Relaxed structures: Hf6N5

Films of Hf6N5 with (110) faces were cut to different thicknesses. Each has the bulk's composition, and bare surfaces. The in-plane lattice was held at the bulk's, and all atoms relaxed.

The (110) surface of Hf6N5 (C2/m), 4.6 Å film, relaxed in r2SCAN:
11
Lattice="5.5407 -0.0013 0 -0.9318 5.4565 0 0 0 16.8145" pbc="T T F"
Hf 1.879 2.062 6.651
N 1.016 0.173 6.99
Hf 4.697 3.64 7.225
N 3.585 1.573 7.742
Hf 1.88 4.963 8.087
N 0.93 2.95 8.407
Hf -0.021 0.937 8.728
N 3.815 4.326 9.073
Hf 2.703 2.259 9.589
N 1.775 0.271 9.825
Hf -0.019 3.838 10.164

The (110) surface of Hf6N5 (C2/m), 4.6 Å film, relaxed in PBEsol:
11
Lattice="5.5106 0 0 -0.9254 5.4272 0 0 0 16.8145" pbc="T T F"
Hf 1.864 2.045 6.659
N 1.009 0.169 6.985
Hf 4.678 3.609 7.255
N 3.583 1.57 7.709
Hf 1.875 4.942 8.097
N 0.925 2.935 8.407
Hf -0.024 0.927 8.718
N 3.778 4.3 9.105
Hf 2.683 2.261 9.56
N 1.767 0.273 9.829
Hf -0.014 3.825 10.156

The (110) surface of Hf6N5 (C2/m), 9.1 Å film, relaxed in r2SCAN:
22
Lattice="5.5407 -0.0013 0 -0.9318 5.4565 0 0 0 21.3797" pbc="T T F"
Hf 1.879 2.034 6.617
N 0.997 0.158 6.968
Hf 4.635 3.64 7.305
N 3.623 1.549 7.629
Hf 1.84 4.98 8.033
N 0.914 2.933 8.349
Hf -0.05 0.929 8.707
N 3.71 4.335 9.135
Hf 2.696 2.348 9.542
N 1.853 0.267 9.882
Hf 0.013 3.755 10.28
Hf 2.776 5.097 11.1
N 1.868 3.127 11.497
Hf 1.025 1.046 11.838
N 4.62 4.515 12.245
Hf 3.771 2.465 12.672
N 2.807 0.462 13.031
Hf 0.949 3.871 13.346
N 0.098 1.846 13.751
Hf 3.695 5.21 14.075
N 2.724 3.236 14.411
Hf 1.842 1.361 14.762

The (110) surface of Hf6N5 (C2/m), 9.1 Å film, relaxed in PBEsol:
22
Lattice="5.5106 0 0 -0.9254 5.4272 0 0 0 21.3797" pbc="T T F"
Hf 1.868 2.019 6.637
N 0.99 0.157 6.969
Hf 4.619 3.614 7.342
N 3.615 1.544 7.626
Hf 1.834 4.964 8.059
N 0.91 2.919 8.364
Hf -0.047 0.92 8.707
N 3.69 4.312 9.154
Hf 2.674 2.336 9.54
N 1.84 0.272 9.892
Hf 0.014 3.745 10.285
Hf 2.762 5.059 11.095
N 1.862 3.105 11.487
Hf 1.028 1.041 11.839
N 4.597 4.492 12.226
Hf 3.748 2.458 12.673
N 2.791 0.459 13.015
Hf 0.943 3.841 13.321
N 0.086 1.833 13.754
Hf 3.667 5.191 14.037
N 2.711 3.221 14.41
Hf 1.834 1.359 14.742

The (110) surface of Hf6N5 (C2/m), 13.7 Å film, relaxed in r2SCAN:
33
Lattice="5.5407 -0.0013 0 -0.9318 5.4565 0 0 0 25.9449" pbc="T T F"
Hf 1.87 2.018 6.607
N 0.996 0.147 6.961
Hf 4.628 3.632 7.298
N 3.62 1.538 7.614
Hf 1.835 4.978 8.026
N 0.897 2.929 8.328
Hf -0.056 0.925 8.71
N 3.718 4.324 9.116
Hf 2.692 2.344 9.528
N 1.844 0.262 9.9
Hf 0.013 3.751 10.28
Hf 2.775 5.089 11.059
N 1.86 3.115 11.479
Hf 0.982 1.054 11.849
N 4.635 4.514 12.21
Hf 3.717 2.498 12.62
N 2.791 0.444 12.972
Hf 0.934 3.847 13.325
N 0.016 1.831 13.735
Hf 3.669 5.291 14.096
N 2.791 3.23 14.466
Hf 1.876 1.256 14.886
Hf 4.638 2.594 15.665
N 3.739 0.627 16.045
Hf 1.959 4.001 16.417
N 0.933 2.021 16.829
Hf -0.834 5.422 17.234
N 3.753 3.416 17.617
Hf 2.816 1.367 17.919
N 1.031 4.807 18.331
Hf 0.023 2.713 18.647
N 4.587 0.741 18.984
Hf 2.781 4.327 19.338

The (110) surface of Hf6N5 (C2/m), 13.7 Å film, relaxed in PBEsol:
33
Lattice="5.5106 0 0 -0.9254 5.4272 0 0 0 25.9449" pbc="T T F"
Hf 1.862 2.003 6.639
N 0.993 0.145 6.973
Hf 4.617 3.602 7.346
N 3.616 1.532 7.625
Hf 1.833 4.96 8.063
N 0.899 2.913 8.358
Hf -0.047 0.912 8.719
N 3.699 4.3 9.147
Hf 2.675 2.332 9.54
N 1.836 0.269 9.918
Hf 0.018 3.743 10.294
Hf 2.764 5.051 11.069
N 1.853 3.093 11.479
Hf 0.99 1.046 11.864
N 4.611 4.489 12.211
Hf 3.697 2.489 12.634
N 2.776 0.443 12.972
Hf 0.93 3.823 13.311
N 0.016 1.824 13.734
Hf 3.637 5.267 14.081
N 2.774 3.219 14.465
Hf 1.863 1.261 14.876
Hf 4.609 2.569 15.651
N 3.717 0.617 16.027
Hf 1.952 3.981 16.404
N 0.928 2.012 16.798
Hf -0.836 5.4 17.226
N 3.728 3.399 17.587
Hf 2.794 1.352 17.882
N 1.011 4.78 18.32
Hf 0.011 2.71 18.599
N 4.56 0.74 18.972
Hf 2.765 4.31 19.306
